Relaxed structures from a DFT study of interstitial O at the coincidence interface of tetragonal WSi2(110) with Ti-terminated TiN(111)

They can include metastable forms and reference structures, such as a clean host or a free molecule. Learned potentials proposed many of the starting structures, and made any amorphous part.

A periodic cell (N27OSi48Ti36W24), relaxed in r2SCAN with the first 30 atoms held:
136
Lattice="9.0291 0 0 4.4596 7.8509 0 1.1133 0.648 23.2139" pbc="T T T"
N 1.393 0.815 18.825
N 4.409 0.815 18.827
N 7.416 0.819 18.832
N 2.883 3.438 18.827
N 5.902 3.44 18.822
N 8.902 3.415 18.766
N 4.371 6.05 18.832
N 7.362 6.061 18.766
N 10.405 6.061 18.758
Ti 8.887 5.177 19.726
Ti 10.403 2.574 19.937
Ti 7.372 7.781 19.937
Ti 4.415 2.574 20.029
Ti 7.415 2.587 19.98
Ti 5.908 5.177 19.98
Ti 11.872 5.18 19.973
Ti 10.364 7.771 19.973
Ti 13.375 7.789 20.056
Si 8.938 2.495 22.19
Si 11.162 3.832 22.215
Si 6.611 3.853 22.22
Si 6.58 6.546 22.19
Si 11.195 6.52 22.194
Si 8.841 7.819 22.215
W 6.651 1.257 22.339
W 4.374 5.169 22.339
W 8.888 5.178 22.281
W 2.152 1.257 22.361
Si 4.374 2.55 22.499
Si 13.404 7.806 22.52
Si 6.667 1.269 1.33
W 8.914 2.578 1.34
Si 6.658 3.888 1.291
Si 11.163 3.884 1.332
Si 4.385 5.188 1.331
Si 8.891 5.187 1.286
W 6.633 6.496 1.34
Si 8.88 7.806 1.332
Si 2.138 1.257 1.39
W 4.417 2.583 1.369
W 11.131 6.491 1.372
Si 13.414 7.82 1.396
W 1.031 0.619 3.627
W 5.544 0.618 3.617
Si 3.293 1.937 3.627
Si 7.799 1.939 3.607
Si 5.522 3.233 3.623
Si 10.026 3.234 3.606
W 3.258 4.544 3.618
W 7.772 4.543 3.61
Si 5.519 5.851 3.605
Si 10.02 5.851 3.616
Si 7.747 7.149 3.604
Si 12.258 7.153 3.619
Si 2.153 1.283 5.875
Si 6.655 1.28 5.882
W 4.404 2.588 5.892
W 8.916 2.588 5.882
Si 6.653 3.9 5.875
Si 11.177 3.898 5.892
Si 4.373 5.191 5.891
Si 8.881 5.194 5.87
W 6.628 6.513 5.878
W 11.142 6.512 5.875
Si 8.89 7.834 5.886
Si 13.403 7.828 5.876
W 1.037 0.639 8.121
W 7.76 4.55 8.133
Si 10.033 5.872 8.116
Si 7.733 7.177 8.124
Si 12.248 7.163 8.102
W 5.539 0.639 8.162
Si 3.281 1.942 8.21
Si 7.79 1.947 8.167
Si 5.519 3.248 8.207
Si 10.04 3.248 8.165
W 3.258 4.555 8.168
Si 5.508 5.863 8.164
Si 8.918 5.193 10.243
Si 13.384 7.797 10.197
W 4.4 2.648 10.414
W 8.918 2.607 10.372
W 6.651 6.523 10.37
W 11.139 6.512 10.363
Si 8.9 7.699 10.36
Si 2.029 1.244 10.511
Si 6.801 1.224 10.524
Si 6.681 3.919 10.517
Si 11.157 3.941 10.524
Si 4.36 5.252 10.537
O 4.423 0.889 11.775
Ti 8.875 5.147 12.713
Ti 13.399 7.802 12.675
Ti 7.384 2.564 12.755
Ti 10.436 2.56 12.765
Ti 5.866 5.141 12.758
Ti 11.923 5.152 12.796
Ti 7.329 7.785 12.815
Ti 10.425 7.786 12.81
Ti 4.398 2.519 13.008
N 8.917 1.684 13.906
N 7.382 4.297 13.919
N 10.409 4.297 13.915
N 5.845 6.904 13.922
N 8.881 6.917 13.895
N 11.919 6.911 13.928
N 2.872 1.669 13.989
N 5.937 1.67 13.979
N 4.387 4.308 13.962
Ti 1.394 0.81 15.131
Ti 7.425 0.808 15.139
Ti 8.904 3.43 15.07
Ti 4.371 6.039 15.121
Ti 7.385 6.036 15.087
Ti 10.383 6.035 15.09
Ti 4.406 0.788 15.179
Ti 2.865 3.435 15.164
Ti 5.912 3.442 15.163
N 8.889 5.169 16.332
N 7.415 2.544 16.369
N 10.405 2.543 16.369
N 4.399 2.559 16.409
N 5.873 5.184 16.376
N 11.911 5.185 16.374
N 7.35 7.789 16.375
N 10.398 7.788 16.372
N 13.388 7.79 16.377
Ti 8.919 1.692 17.608
Ti 7.375 4.294 17.567
Ti 10.419 4.3 17.568
Ti 5.871 6.922 17.607
Ti 8.885 6.943 17.576
Ti 11.884 6.917 17.614
Ti 2.906 1.691 17.651
Ti 5.902 1.688 17.664
Ti 4.382 4.298 17.664

A periodic cell (N27OSi48Ti36W24), relaxed in r2SCAN with the first 30 atoms held:
136
Lattice="9.0291 0 0 4.4596 7.8509 0 1.1133 0.648 23.2139" pbc="T T T"
N 1.393 0.815 18.825
N 4.409 0.815 18.827
N 7.416 0.819 18.832
N 2.883 3.438 18.827
N 5.902 3.44 18.822
N 8.902 3.415 18.766
N 4.371 6.05 18.832
N 7.362 6.061 18.766
N 10.405 6.061 18.758
Ti 8.887 5.177 19.726
Ti 10.403 2.574 19.937
Ti 7.372 7.781 19.937
Ti 4.415 2.574 20.029
Ti 7.415 2.587 19.98
Ti 5.908 5.177 19.98
Ti 11.872 5.18 19.973
Ti 10.364 7.771 19.973
Ti 13.375 7.789 20.056
Si 8.938 2.495 22.19
Si 11.162 3.832 22.215
Si 6.611 3.853 22.22
Si 6.58 6.546 22.19
Si 11.195 6.52 22.194
Si 8.841 7.819 22.215
W 6.651 1.257 22.339
W 4.374 5.169 22.339
W 8.888 5.178 22.281
W 2.152 1.257 22.361
Si 4.374 2.55 22.499
Si 13.404 7.806 22.52
Si 6.68 1.267 1.325
W 8.927 2.576 1.334
Si 6.67 3.885 1.288
Si 11.175 3.882 1.329
Si 4.399 5.186 1.326
Si 8.903 5.185 1.282
W 6.646 6.494 1.334
Si 8.893 7.804 1.329
Si 2.152 1.255 1.386
W 4.429 2.581 1.363
W 11.144 6.489 1.367
Si 13.426 7.818 1.391
W 1.056 0.616 3.616
W 5.568 0.614 3.607
Si 3.318 1.932 3.62
Si 7.823 1.936 3.599
Si 5.547 3.23 3.612
Si 10.05 3.23 3.598
W 3.283 4.54 3.607
W 7.796 4.539 3.599
Si 5.546 5.848 3.599
Si 10.042 5.846 3.606
Si 7.772 7.145 3.598
Si 12.284 7.151 3.607
Si 2.19 1.274 5.867
Si 6.69 1.276 5.869
W 4.438 2.583 5.877
W 8.953 2.581 5.87
Si 6.687 3.892 5.865
Si 11.212 3.892 5.88
Si 4.415 5.186 5.869
Si 8.914 5.188 5.858
W 6.666 6.509 5.87
W 11.18 6.507 5.852
Si 8.922 7.827 5.88
Si 13.446 7.826 5.859
Si 12.32 7.17 8.037
W 1.089 0.633 8.12
W 5.593 0.625 8.133
W 7.797 4.538 8.115
W 3.307 4.554 8.133
Si 10.083 5.868 8.081
Si 3.33 1.938 8.189
Si 7.833 1.94 8.161
Si 5.56 3.235 8.197
Si 10.081 3.235 8.151
Si 5.556 5.852 8.161
Si 7.793 7.167 8.15
Si 8.939 5.202 10.199
Si 13.413 7.805 10.187
W 11.187 6.511 10.28
W 4.462 2.595 10.428
W 8.958 2.599 10.373
Si 11.234 3.861 10.421
W 6.685 6.505 10.372
Si 8.905 7.86 10.419
Si 2.131 1.241 10.546
Si 6.763 1.212 10.534
Si 6.726 3.916 10.516
Si 4.394 5.279 10.533
O 10.34 6.023 12.044
Ti 8.75 5.098 12.749
Ti 11.918 5.134 12.749
Ti 10.345 7.835 12.748
Ti 13.397 7.804 12.674
Ti 7.351 2.557 12.77
Ti 10.421 2.571 12.777
Ti 5.851 5.137 12.77
Ti 7.379 7.799 12.776
Ti 4.375 2.553 13.003
N 8.899 1.683 13.907
N 5.853 6.914 13.907
N 11.895 6.929 13.912
N 2.863 1.671 13.979
N 5.899 1.681 13.991
N 4.371 4.308 13.991
N 7.334 4.274 13.976
N 10.382 4.281 13.957
N 8.845 6.921 13.957
Ti 1.387 0.812 15.116
Ti 7.397 0.816 15.134
Ti 8.87 3.414 15.106
Ti 4.357 6.036 15.134
Ti 7.346 6.033 15.107
Ti 10.37 6.041 15.103
Ti 4.382 0.802 15.181
Ti 2.857 3.421 15.181
Ti 5.897 3.438 15.166
N 8.876 5.171 16.338
N 7.403 2.537 16.384
N 10.397 2.54 16.373
N 4.382 2.555 16.42
N 5.858 5.191 16.384
N 11.902 5.189 16.368
N 7.34 7.793 16.373
N 10.386 7.793 16.368
N 13.376 7.79 16.368
Ti 8.917 1.687 17.611
Ti 7.369 4.293 17.58
Ti 10.418 4.301 17.577
Ti 5.866 6.926 17.611
Ti 8.881 6.942 17.578
Ti 11.877 6.918 17.615
Ti 2.895 1.69 17.659
Ti 5.898 1.687 17.66
Ti 4.377 4.302 17.661

A periodic cell (N27OSi48Ti36W24), relaxed in r2SCAN with the first 30 atoms held:
136
Lattice="9.0291 0 0 4.4596 7.8509 0 1.1133 0.648 23.2139" pbc="T T T"
N 1.393 0.815 18.825
N 4.409 0.815 18.827
N 7.416 0.819 18.832
N 2.883 3.438 18.827
N 5.902 3.44 18.822
N 8.902 3.415 18.766
N 4.371 6.05 18.832
N 7.362 6.061 18.766
N 10.405 6.061 18.758
Ti 8.887 5.177 19.726
Ti 10.403 2.574 19.937
Ti 7.372 7.781 19.937
Ti 4.415 2.574 20.029
Ti 7.415 2.587 19.98
Ti 5.908 5.177 19.98
Ti 11.872 5.18 19.973
Ti 10.364 7.771 19.973
Ti 13.375 7.789 20.056
Si 8.938 2.495 22.19
Si 11.162 3.832 22.215
Si 6.611 3.853 22.22
Si 6.58 6.546 22.19
Si 11.195 6.52 22.194
Si 8.841 7.819 22.215
W 6.651 1.257 22.339
W 4.374 5.169 22.339
W 8.888 5.178 22.281
W 2.152 1.257 22.361
Si 4.374 2.55 22.499
Si 13.404 7.806 22.52
Si 6.663 1.258 1.329
W 8.909 2.567 1.334
Si 6.654 3.876 1.289
Si 11.158 3.873 1.329
Si 4.382 5.178 1.329
Si 8.887 5.176 1.284
W 6.628 6.485 1.334
Si 8.875 7.795 1.329
Si 2.134 1.246 1.388
W 4.412 2.572 1.365
W 11.127 6.48 1.367
Si 13.409 7.809 1.395
W 1.021 0.597 3.618
W 5.533 0.597 3.61
Si 3.283 1.914 3.623
Si 7.789 1.917 3.603
Si 5.514 3.212 3.616
Si 10.017 3.212 3.602
W 3.25 4.521 3.61
W 7.763 4.521 3.6
Si 5.511 5.831 3.603
Si 10.01 5.83 3.609
Si 7.738 7.128 3.602
Si 12.25 7.133 3.615
Si 2.137 1.246 5.874
Si 6.64 1.245 5.881
W 8.903 2.55 5.87
W 4.387 2.555 5.883
Si 6.638 3.866 5.859
Si 11.159 3.867 5.881
Si 4.361 5.162 5.881
Si 8.87 5.165 5.862
W 6.612 6.485 5.87
W 11.131 6.481 5.858
Si 8.872 7.797 5.881
Si 13.39 7.796 5.871
W 1.021 0.596 8.131
W 5.518 0.589 8.138
W 3.236 4.51 8.138
W 7.76 4.518 8.088
Si 10.018 5.833 8.096
Si 12.232 7.121 8.097
Si 3.253 1.895 8.178
Si 7.771 1.905 8.152
Si 5.503 3.204 8.191
Si 10.021 3.205 8.159
Si 5.493 5.819 8.152
Si 7.735 7.133 8.158
Si 8.895 5.179 10.208
Si 13.359 7.777 10.209
W 11.111 6.469 10.34
W 4.381 2.551 10.387
W 8.877 2.573 10.379
Si 6.687 3.894 10.402
W 6.62 6.451 10.379
Si 6.71 1.147 10.503
Si 2.093 1.221 10.514
Si 11.152 3.903 10.513
Si 4.31 5.271 10.502
Si 8.899 7.771 10.512
O 5.825 3.394 11.86
Ti 8.897 5.184 12.695
Ti 13.407 7.808 12.685
Ti 7.45 2.546 12.816
Ti 10.454 2.563 12.759
Ti 5.889 5.228 12.815
Ti 11.92 5.179 12.792
Ti 7.388 7.832 12.758
Ti 10.384 7.815 12.792
Ti 4.42 2.579 13.029
N 8.95 1.68 13.928
N 7.398 4.311 13.909
N 10.415 4.308 13.91
N 8.885 6.936 13.909
N 11.908 6.936 13.915
N 5.877 6.96 13.928
N 2.892 1.688 13.974
N 5.938 1.678 13.991
N 4.388 4.343 13.991
Ti 1.413 0.828 15.113
Ti 7.429 0.813 15.143
Ti 8.918 3.455 15.087
Ti 4.371 6.064 15.144
Ti 7.405 6.056 15.087
Ti 10.396 6.056 15.074
Ti 4.405 0.797 15.17
Ti 2.865 3.444 15.171
Ti 5.922 3.452 15.188
N 8.899 5.185 16.336
N 4.403 2.567 16.413
N 7.423 2.553 16.376
N 10.414 2.553 16.378
N 5.882 5.2 16.377
N 11.914 5.2 16.371
N 7.359 7.802 16.379
N 10.401 7.798 16.371
N 13.392 7.8 16.381
Ti 8.924 1.696 17.607
Ti 7.374 4.297 17.58
Ti 10.421 4.307 17.565
Ti 5.877 6.929 17.607
Ti 8.887 6.942 17.566
Ti 11.884 6.921 17.62
Ti 2.91 1.698 17.654
Ti 5.904 1.693 17.666
Ti 4.385 4.304 17.666

A periodic cell (N27OSi48Ti36W24), relaxed in r2SCAN with the first 30 atoms held:
136
Lattice="9.0291 0 0 4.4596 7.8509 0 1.1133 0.648 23.2139" pbc="T T T"
N 1.393 0.815 18.825
N 4.409 0.815 18.827
N 7.416 0.819 18.832
N 2.883 3.438 18.827
N 5.902 3.44 18.822
N 8.902 3.415 18.766
N 4.371 6.05 18.832
N 7.362 6.061 18.766
N 10.405 6.061 18.758
Ti 8.887 5.177 19.726
Ti 10.403 2.574 19.937
Ti 7.372 7.781 19.937
Ti 4.415 2.574 20.029
Ti 7.415 2.587 19.98
Ti 5.908 5.177 19.98
Ti 11.872 5.18 19.973
Ti 10.364 7.771 19.973
Ti 13.375 7.789 20.056
Si 8.938 2.495 22.19
Si 11.162 3.832 22.215
Si 6.611 3.853 22.22
Si 6.58 6.546 22.19
Si 11.195 6.52 22.194
Si 8.841 7.819 22.215
W 6.651 1.257 22.339
W 4.374 5.169 22.339
W 8.888 5.178 22.281
W 2.152 1.257 22.361
Si 4.374 2.55 22.499
Si 13.404 7.806 22.52
Si 6.663 1.244 1.329
W 8.91 2.552 1.335
Si 6.655 3.862 1.286
Si 11.16 3.859 1.327
Si 4.383 5.163 1.329
Si 8.889 5.162 1.284
W 6.629 6.471 1.335
Si 8.876 7.78 1.327
Si 2.137 1.231 1.386
W 4.414 2.558 1.366
W 11.128 6.466 1.366
Si 13.411 7.794 1.393
W 1.025 0.571 3.621
W 5.537 0.567 3.609
Si 3.287 1.886 3.619
Si 7.791 1.888 3.597
Si 5.516 3.184 3.617
Si 10.022 3.186 3.597
W 3.253 4.496 3.608
W 7.767 4.493 3.601
Si 5.516 5.804 3.6
Si 10.014 5.802 3.607
Si 7.741 7.1 3.6
Si 12.253 7.105 3.612
Si 2.147 1.205 5.873
Si 6.642 1.203 5.873
W 4.391 2.519 5.878
W 8.906 2.514 5.867
Si 6.645 3.828 5.862
Si 11.171 3.824 5.878
Si 4.369 5.123 5.873
Si 8.87 5.123 5.858
W 6.622 6.441 5.872
W 11.137 6.436 5.862
Si 8.877 7.76 5.881
Si 13.397 7.755 5.87
W 1.036 0.535 8.116
W 5.531 0.538 8.137
Si 7.764 1.842 8.123
Si 10.027 3.14 8.126
W 7.743 4.456 8.119
Si 10.032 5.785 8.085
Si 12.241 7.069 8.096
Si 3.275 1.839 8.203
Si 5.501 3.143 8.182
W 3.251 4.455 8.154
Si 5.499 5.771 8.16
Si 7.747 7.079 8.159
Si 8.907 5.183 10.172
Si 13.363 7.716 10.194
W 8.905 2.449 10.298
W 11.122 6.408 10.346
W 4.391 2.462 10.426
Si 6.576 3.828 10.434
Si 11.215 3.84 10.428
W 6.636 6.408 10.379
Si 2.077 1.131 10.538
Si 6.711 1.119 10.524
Si 8.903 7.708 10.533
Si 4.35 5.182 10.553
O 8.941 3.505 12.027
Ti 7.357 2.577 12.69
Ti 10.498 2.561 12.716
Ti 8.87 5.334 12.731
Ti 13.417 7.822 12.681
Ti 5.9 5.169 12.774
Ti 11.903 5.187 12.803
Ti 7.398 7.845 12.782
Ti 10.371 7.841 12.808
Ti 4.408 2.598 12.998
N 8.928 1.699 13.909
N 5.879 6.947 13.911
N 11.904 6.953 13.91
N 2.902 1.707 13.996
N 5.927 1.709 13.981
N 7.392 4.338 13.95
N 10.424 4.341 13.953
N 4.391 4.353 13.97
N 8.888 6.987 13.977
Ti 1.416 0.839 15.13
Ti 7.418 0.836 15.132
Ti 8.915 3.459 15.088
Ti 4.374 6.07 15.121
Ti 7.39 6.098 15.11
Ti 10.396 6.092 15.117
Ti 4.41 0.821 15.165
Ti 2.89 3.462 15.181
Ti 5.907 3.468 15.177
N 8.893 5.193 16.337
N 4.406 2.586 16.419
N 7.419 2.562 16.365
N 10.411 2.561 16.366
N 5.876 5.207 16.373
N 11.917 5.21 16.373
N 7.353 7.814 16.384
N 10.405 7.815 16.382
N 13.392 7.812 16.368
Ti 2.906 1.701 17.648
Ti 8.921 1.703 17.607
Ti 7.377 4.3 17.576
Ti 10.422 4.307 17.575
Ti 5.871 6.931 17.611
Ti 8.887 6.95 17.58
Ti 11.891 6.927 17.62
Ti 5.906 1.697 17.66
Ti 4.383 4.314 17.669

A periodic cell (N27OSi48Ti36W24), relaxed in r2SCAN with the first 30 atoms held:
136
Lattice="9.0291 0 0 4.4596 7.8509 0 1.1133 0.648 23.2139" pbc="T T T"
N 1.393 0.815 18.825
N 4.409 0.815 18.827
N 7.416 0.819 18.832
N 2.883 3.438 18.827
N 5.902 3.44 18.822
N 8.902 3.415 18.766
N 4.371 6.05 18.832
N 7.362 6.061 18.766
N 10.405 6.061 18.758
Ti 8.887 5.177 19.726
Ti 10.403 2.574 19.937
Ti 7.372 7.781 19.937
Ti 4.415 2.574 20.029
Ti 7.415 2.587 19.98
Ti 5.908 5.177 19.98
Ti 11.872 5.18 19.973
Ti 10.364 7.771 19.973
Ti 13.375 7.789 20.056
Si 8.938 2.495 22.19
Si 11.162 3.832 22.215
Si 6.611 3.853 22.22
Si 6.58 6.546 22.19
Si 11.195 6.52 22.194
Si 8.841 7.819 22.215
W 6.651 1.257 22.339
W 4.374 5.169 22.339
W 8.888 5.178 22.281
W 2.152 1.257 22.361
Si 4.374 2.55 22.499
Si 13.404 7.806 22.52
Si 6.655 1.27 1.329
W 8.903 2.578 1.337
Si 6.647 3.889 1.289
Si 11.152 3.885 1.329
Si 4.374 5.189 1.33
Si 8.88 5.188 1.284
W 6.622 6.496 1.337
Si 8.869 7.807 1.329
Si 2.127 1.258 1.388
W 4.405 2.584 1.368
W 11.12 6.492 1.369
Si 13.402 7.821 1.395
W 1.008 0.622 3.623
W 5.521 0.62 3.611
Si 3.27 1.939 3.624
Si 7.777 1.941 3.602
Si 5.499 3.236 3.619
Si 10.006 3.237 3.598
W 3.236 4.547 3.614
W 7.75 4.545 3.605
Si 5.498 5.855 3.604
Si 9.998 5.853 3.612
Si 7.725 7.152 3.601
Si 12.236 7.156 3.616
Si 2.119 1.283 5.876
Si 6.618 1.28 5.878
W 4.369 2.59 5.886
W 8.885 2.592 5.872
Si 6.618 3.904 5.863
Si 11.146 3.902 5.887
Si 4.341 5.196 5.885
Si 8.85 5.2 5.862
W 6.596 6.517 5.876
W 11.11 6.517 5.868
Si 8.852 7.835 5.875
Si 13.372 7.831 5.873
W 0.996 0.641 8.125
Si 7.755 1.965 8.114
W 7.721 4.557 8.115
Si 9.993 5.878 8.105
Si 12.21 7.167 8.103
W 5.496 0.641 8.153
Si 3.231 1.947 8.197
Si 5.477 3.248 8.199
Si 9.995 3.25 8.159
W 3.215 4.562 8.155
Si 5.463 5.864 8.159
Si 7.705 7.179 8.156
Si 8.877 5.209 10.22
Si 13.361 7.797 10.222
Si 6.753 1.182 10.349
W 4.294 2.634 10.389
W 8.852 2.588 10.364
W 6.587 6.517 10.367
W 11.095 6.516 10.357
Si 2.05 1.25 10.537
Si 11.109 3.931 10.503
Si 6.666 3.975 10.469
Si 4.305 5.271 10.54
Si 8.818 7.725 10.479
O 5.827 1.728 11.709
Ti 8.896 5.153 12.704
Ti 13.425 7.79 12.69
Ti 7.405 2.571 12.814
Ti 10.466 2.568 12.762
Ti 5.868 5.168 12.757
Ti 11.924 5.153 12.793
Ti 7.385 7.831 12.758
Ti 10.37 7.807 12.809
Ti 4.474 2.523 12.98
N 8.938 1.685 13.91
N 7.405 4.304 13.916
N 10.421 4.299 13.918
N 5.889 6.917 13.908
N 8.894 6.914 13.906
N 11.906 6.92 13.912
N 2.913 1.688 13.97
N 4.402 4.302 13.963
N 5.96 1.669 14.099
Ti 1.417 0.814 15.116
Ti 2.884 3.434 15.15
Ti 8.93 3.437 15.089
Ti 4.385 6.043 15.128
Ti 7.396 6.046 15.069
Ti 10.402 6.038 15.095
Ti 4.41 0.792 15.181
Ti 7.444 0.802 15.153
Ti 5.924 3.455 15.184
N 8.897 5.177 16.33
N 7.43 2.548 16.378
N 10.42 2.546 16.369
N 4.404 2.565 16.413
N 5.882 5.193 16.372
N 11.921 5.188 16.369
N 7.36 7.794 16.37
N 10.405 7.786 16.377
N 13.401 7.79 16.373
Ti 8.926 1.694 17.616
Ti 7.38 4.295 17.578
Ti 10.425 4.301 17.577
Ti 5.878 6.923 17.601
Ti 8.887 6.94 17.577
Ti 11.888 6.916 17.623
Ti 2.908 1.697 17.654
Ti 5.907 1.688 17.665
Ti 4.383 4.301 17.666

A periodic cell (N27OSi48Ti36W24), relaxed in r2SCAN with the first 30 atoms held:
136
Lattice="9.0291 0 0 4.4596 7.8509 0 1.1133 0.648 23.2139" pbc="T T T"
N 1.393 0.815 18.825
N 4.409 0.815 18.827
N 7.416 0.819 18.832
N 2.883 3.438 18.827
N 5.902 3.44 18.822
N 8.902 3.415 18.766
N 4.371 6.05 18.832
N 7.362 6.061 18.766
N 10.405 6.061 18.758
Ti 8.887 5.177 19.726
Ti 10.403 2.574 19.937
Ti 7.372 7.781 19.937
Ti 4.415 2.574 20.029
Ti 7.415 2.587 19.98
Ti 5.908 5.177 19.98
Ti 11.872 5.18 19.973
Ti 10.364 7.771 19.973
Ti 13.375 7.789 20.056
Si 8.938 2.495 22.19
Si 11.162 3.832 22.215
Si 6.611 3.853 22.22
Si 6.58 6.546 22.19
Si 11.195 6.52 22.194
Si 8.841 7.819 22.215
W 6.651 1.257 22.339
W 4.374 5.169 22.339
W 8.888 5.178 22.281
W 2.152 1.257 22.361
Si 4.374 2.55 22.499
Si 13.404 7.806 22.52
Si 6.677 1.267 1.326
W 8.924 2.575 1.332
Si 6.667 3.885 1.289
Si 11.172 3.882 1.329
Si 4.396 5.186 1.326
Si 8.901 5.184 1.282
W 6.643 6.494 1.332
Si 8.889 7.803 1.329
Si 2.148 1.254 1.386
W 4.427 2.581 1.362
W 11.14 6.488 1.367
Si 13.423 7.817 1.391
W 1.049 0.615 3.615
W 5.562 0.615 3.606
Si 3.311 1.931 3.617
Si 7.817 1.934 3.6
Si 5.542 3.229 3.614
Si 10.045 3.23 3.597
W 3.278 4.538 3.606
W 7.791 4.539 3.595
Si 5.539 5.848 3.6
Si 10.037 5.846 3.609
Si 7.766 7.145 3.597
Si 12.277 7.149 3.609
Si 2.183 1.274 5.861
Si 6.684 1.271 5.873
W 4.432 2.583 5.876
W 8.942 2.584 5.864
Si 6.684 3.894 5.86
Si 11.204 3.893 5.877
Si 4.404 5.19 5.873
Si 8.91 5.189 5.856
W 6.661 6.505 5.864
W 11.17 6.505 5.853
Si 8.915 7.825 5.877
Si 13.429 7.82 5.864
W 1.058 0.619 8.082
W 5.584 0.626 8.13
Si 10.073 3.235 8.142
W 7.8 4.543 8.121
W 3.299 4.551 8.13
Si 10.069 5.864 8.096
Si 7.785 7.166 8.142
Si 12.284 7.153 8.086
Si 3.315 1.933 8.189
Si 7.825 1.935 8.154
Si 5.568 3.244 8.166
Si 5.545 5.854 8.153
Si 8.948 5.211 10.227
Si 13.41 7.808 10.189
W 11.178 6.509 10.336
Si 2.109 1.231 10.387
W 4.46 2.599 10.364
W 8.973 2.577 10.371
W 6.67 6.535 10.371
Si 6.736 1.213 10.532
Si 6.706 3.907 10.477
Si 11.172 3.972 10.455
Si 4.378 5.261 10.532
Si 8.968 7.757 10.455
O 2.984 1.742 11.795
Ti 8.838 5.149 12.708
Ti 13.372 7.789 12.677
Ti 7.357 2.563 12.751
Ti 10.411 2.558 12.828
Ti 5.858 5.139 12.751
Ti 11.913 5.171 12.788
Ti 7.363 7.797 12.828
Ti 10.374 7.813 12.788
Ti 4.334 2.529 13.007
N 8.892 1.682 13.916
N 7.365 4.292 13.922
N 10.383 4.304 13.905
N 5.85 6.909 13.916
N 8.866 6.909 13.905
N 11.879 6.919 13.911
N 5.897 1.683 13.967
N 4.371 4.304 13.967
N 2.852 1.665 14.128
Ti 7.401 0.807 15.124
Ti 8.884 3.435 15.09
Ti 4.352 6.044 15.125
Ti 7.371 6.035 15.09
Ti 10.369 6.041 15.081
Ti 1.369 0.802 15.157
Ti 4.403 0.785 15.191
Ti 2.854 3.448 15.192
Ti 5.898 3.438 15.155
N 8.881 5.174 16.334
N 7.4 2.544 16.37
N 10.389 2.547 16.383
N 4.398 2.565 16.419
N 5.863 5.184 16.371
N 11.903 5.193 16.375
N 7.342 7.782 16.383
N 10.39 7.792 16.375
N 13.374 7.789 16.377
Ti 8.911 1.694 17.618
Ti 7.372 4.295 17.578
Ti 10.416 4.302 17.578
Ti 5.869 6.918 17.617
Ti 8.88 6.939 17.579
Ti 11.879 6.918 17.608
Ti 2.9 1.692 17.655
Ti 5.899 1.692 17.668
Ti 4.381 4.3 17.669
